Computed properties of Sc2FeO3S (P-6m2)

This crystal was built from Sc2CuO3S (P-6m2; itself a randomly generated crystal) by replacing Cu by Fe.

The geometry is from PBEsol (Quantum ESPRESSO, 45 Ry cutoff) under symmetry constraints. Values from the machine-learned potential PET-OMat-S follow a separate relaxation.

Computing times, on virtual CPUs of a shared server
Method | k-points | One run
PBEsol (Quantum ESPRESSO) | 14×14×4 | 2.3 min on 8 CPUs
PET-OMat-S | n/a | under 1 s on 1 CPU
One run is the wall time to compute the 7-atom cell from scratch, at fixed geometry with those k-points, plus any analysis of its bands, orbitals and charges, which differs between methods.

The density of states is a broadened average over interpolated bands, and can be 20% or more from the value at the Fermi level itself. The orbitals' densities at the program's own Fermi level add up to more than the PBEsol density of states. Two such values in three are over 10% too low, and some by half. The formation energy's elemental references include the S8 molecule. The spins were started parallel, and another order may lie lower.

{"space_group": "P-6m2 (No. 187)", "abc_angstrom": [3.315, 3.315, 10.483], "angles": [90, 90, 120], "sites": [["O", "2h", 0.3333, 0.6667, 0.2349], ["O", "1f", 0.6667, 0.3333, 0.5], ["S", "1e", 0.6667, 0.3333, 0], ["Sc", "2g", 0, 0, 0.1723], ["Fe", "1b", 0, 0, 0.5]]}

Property | PBEsol | PET-OMat-S
Formation energy (eV/atom) | −2.296 | n/a
Spin moment per atom (μB) | 0.55 | n/a
Volume per atom (Å³) | 14.25 | 16.43
Bulk modulus (GPa) | n/a | 44
Density of states at E_F (states/eV per atom) | 0.22 | n/a

It has no band gap in PBEsol, and the states at the Fermi level are mainly Fe d.

At 0 K, PET-OMat-S finds no imaginary vibration in a supercell of 28 atoms.